Relaxed structures: Fm-3m NaBr(100) on Pm-3m Mg3NF3(100)

1 cell of NaBr(100) on 1 of Mg3NF3(100), with [01-1] along [010]; the film is strained by +0.4% and +0.4% in the plane and +0.1% along its normal. The learned potential PET-MAD placed the film on the substrate, for up to three pairs of terminations. DFT then relaxed up to 6 Å on each side of the interface, with the rest of the substrate held and the rest of the film rigid, and the same atoms of each slab alone.

The interface (7 Br, 15 F, 15 Mg, 5 N and 7 Na atoms), relaxed in r2SCAN+rVV10:
49
Lattice="4.1812 0 0 0 4.1812 0 0 0 53.76" pbc="T T F"
F 4.177 4.178 7.226
Mg 4.176 2.087 7.436
Mg 2.086 4.178 7.436
N 2.085 2.088 7.474
Mg 2.087 2.088 9.567
F 4.178 2.087 9.573
F 2.086 4.179 9.574
F 0 0 11.68
N 2.09 2.09 11.675
Mg 4.18 2.089 11.668
Mg 2.091 4.18 11.667
F 2.091 0 13.77
F 0 2.091 13.77
Mg 2.091 2.091 13.77
F 0 0 15.861
Mg 2.091 0 15.861
Mg 0 2.091 15.861
N 2.091 2.091 15.861
F 2.091 0 17.951
F 0 2.091 17.951
Mg 2.091 2.091 17.951
F 0 0 20.042
Mg 2.091 0 20.042
Mg 0 2.091 20.042
N 2.091 2.091 20.042
F 2.09 0.001 22.144
Mg 2.09 2.091 22.141
F 4.18 2.091 22.144
Mg 2.089 0.001 24.249
F 4.18 0.001 24.246
N 2.089 2.092 24.239
Mg 4.18 2.091 24.249
Mg 2.088 2.093 26.313
F 2.09 0.002 26.352
F 4.179 2.091 26.352
Na 4.175 0.01 28.342
Br 2.085 2.1 28.917
Br 4.17 0.02 31.706
Na 2.078 2.111 31.818
Na 4.164 0.029 34.704
Br 2.074 2.12 34.704
Br 4.164 0.029 37.652
Na 2.074 2.12 37.652
Na 4.164 0.029 40.599
Br 2.074 2.12 40.599
Br 4.164 0.026 43.53
Na 2.082 2.122 43.566
Na 4.167 0.026 46.426
Br 2.075 2.114 46.554

The strained slab of Fm-3m NaBr(100) alone (7 Br and 7 Na atoms), relaxed in r2SCAN+rVV10:
14
Lattice="4.1812 0 0 0 4.1812 0 0 0 32" pbc="T T F"
Br 2.067 2.127 7.103
Na 4.159 0.037 7.23
Br 4.154 0.038 10.123
Na 2.061 2.129 10.086
Na 4.154 0.043 13.047
Br 2.063 2.133 13.047
Br 4.154 0.043 15.995
Na 2.063 2.133 15.995
Na 4.154 0.043 18.942
Br 2.063 2.133 18.942
Br 4.153 0.04 21.873
Na 2.072 2.136 21.91
Na 4.157 0.04 24.769
Br 2.064 2.128 24.897

The interface (7 Br, 15 F, 15 Mg, 5 N and 7 Na atoms), relaxed in r2SCAN+rVV10:
49
Lattice="4.1812 0 0 0 4.1812 0 0 0 53.76" pbc="T T F"
F 4.176 2.088 7.19
F 2.084 4.179 7.189
Mg 2.087 2.087 7.259
N 2.087 2.088 9.312
Mg 4.178 2.087 9.286
Mg 2.085 4.179 9.285
F 4.178 4.179 9.324
Mg 2.089 2.089 11.403
F 4.179 2.089 11.404
F 2.087 4.18 11.404
F 0 0 13.499
Mg 2.091 0 13.499
Mg 0 2.091 13.499
N 2.091 2.091 13.499
F 2.091 0 15.59
F 0 2.091 15.59
Mg 2.091 2.091 15.59
F 0 0 17.68
Mg 2.091 0 17.68
Mg 0 2.091 17.68
N 2.091 2.091 17.68
F 2.091 0 19.771
F 0 2.091 19.771
Mg 2.091 2.091 19.771
F 0.001 0 21.868
Mg 2.092 0 21.868
Mg 0.001 2.091 21.868
N 2.091 2.091 21.872
F 2.092 0 23.968
F 0.001 2.091 23.968
Mg 2.092 2.091 23.971
F 0.001 0 25.887
Mg 2.092 0 26.053
Mg 0.001 2.091 26.053
N 2.092 2.091 26.13
Na 2.091 2.09 28.807
Br 0.001 4.181 28.939
Br 2.09 2.089 31.819
Na 4.18 4.179 31.852
Na 2.087 2.089 34.777
Br 4.178 4.18 34.777
Br 2.087 2.089 37.725
Na 4.178 4.18 37.725
Na 2.087 2.089 40.672
Br 4.178 4.18 40.672
Na 0.006 0.001 43.64
Br 2.087 2.086 43.603
Na 2.09 2.086 46.499
Br 4.179 4.174 46.627
